Relaxed point defects in CaY4N4 (P2/m)

Each is one defect in a periodic cell, named by the atoms that it adds and removes. Nearby atoms may have rearranged, and its site needn't be the most stable one. Unless it was free, the lattice is the bulk crystal's, which may come from another functional.

O in place of one N atom (Ca12N47OY48, net moment 5.2 μB), relaxed in r2SCAN:
108
Lattice="0 -10.4354 0 -12.0909 0 -0.0227 -22.1943 0 -14.4156" pbc="T T T"
N -31.134 -8.708 -14.376
N -31.11 -5.218 -14.376
N -31.134 -1.727 -14.376
Ca -21.196 -8.696 -13.152
Ca -21.19 -5.218 -13.182
Ca -21.196 -1.739 -13.152
Y -30.143 -6.956 -13.068
Ca -24.271 -6.967 -13.122
Y -30.143 -3.479 -13.068
Ca -24.271 -3.469 -13.122
Y -30.148 0 -13.059
Ca -24.301 0 -13.104
Y -27.191 -8.698 -12.964
Y -27.18 -5.218 -12.961
Y -27.191 -1.738 -12.964
N -29.272 -8.694 -11.511
N -26.254 -6.955 -11.49
N -29.281 -5.218 -11.512
N -26.254 -3.48 -11.49
N -29.272 -1.742 -11.511
N -26.261 0 -11.503
Y -25.304 -8.698 -10.08
Y -16.144 -6.958 -10.105
Y -25.314 -5.218 -10.067
Y -16.144 -3.477 -10.105
Y -25.304 -1.737 -10.08
Y -16.139 0 -10.103
Y -19.04 -8.701 -9.965
Y -19.045 -5.218 -9.962
Y -19.04 -1.735 -9.965
Y -22.147 -6.965 -9.874
Y -22.147 -3.47 -9.874
Y -22.15 0 -9.883
N -15.111 -8.697 -8.658
N -24.154 -6.956 -8.697
N -18.169 -6.955 -8.65
N -15.111 -5.218 -8.658
N -24.154 -3.479 -8.697
N -18.169 -3.481 -8.65
N -15.111 -1.738 -8.658
N -24.154 0 -8.687
N -18.167 0 -8.651
N -21.181 -8.69 -8.644
N -21.185 -5.218 -8.646
N -21.181 -1.745 -8.644
Y -14.148 -6.959 -7.265
Y -14.148 -3.477 -7.265
Y -14.146 0 -7.267
Y -17.143 -8.696 -7.219
Y -11.097 -8.699 -7.208
Y -20.137 -6.959 -7.173
Y -17.143 -5.218 -7.219
Y -11.097 -5.218 -7.208
Y -20.137 -3.477 -7.173
Y -17.143 -1.739 -7.219
Y -11.097 -1.736 -7.208
Y -20.139 0 -7.172
N -19.174 -8.697 -5.781
N -13.104 -8.69 -5.794
N -16.116 -6.955 -5.788
N -19.174 -5.218 -5.78
N -13.1 -5.218 -5.792
N -16.116 -3.481 -5.788
N -19.174 -1.738 -5.781
N -13.104 -1.745 -5.794
N -16.118 0 -5.787
N -10.131 0 -5.751
N -10.131 -6.956 -5.741
N -10.131 -3.479 -5.741
Y -12.138 -6.965 -4.564
Y -12.138 -3.47 -4.564
Y -12.135 0 -4.556
Y -15.245 -8.701 -4.473
Y -15.24 -5.218 -4.477
Y -15.245 -1.735 -4.473
Y -8.982 -8.698 -4.359
Y -8.971 -5.218 -4.372
Y -8.982 -1.737 -4.359
Y -18.141 -6.958 -4.333
Y -18.141 -3.477 -4.333
Y -18.146 0 -4.336
N -5.013 -8.694 -2.927
N -8.032 -6.955 -2.948
N -5.004 -5.218 -2.926
N -8.032 -3.48 -2.948
N -5.013 -1.742 -2.927
N -8.025 0 -2.936
Y -7.094 -8.698 -1.474
Y -7.105 -5.218 -1.478
Y -7.094 -1.738 -1.474
Y -4.142 -6.956 -1.37
Y -4.142 -3.479 -1.37
Y -4.137 0 -1.379
Ca -13.089 -8.696 -1.286
Ca -10.015 -6.967 -1.316
Ca -13.095 -5.218 -1.256
Ca -10.015 -3.469 -1.316
Ca -13.089 -1.739 -1.286
Ca -9.984 0 -1.334
N -3.151 -8.708 -0.062
N -3.175 -5.218 -0.062
N -3.151 -1.727 -0.062
N -6.045 -6.962 -0.011
N 0 -6.994 0
N -6.045 -3.473 -0.011
N 0 -3.442 0
N -6.045 0 -0.011
O 0 0 0
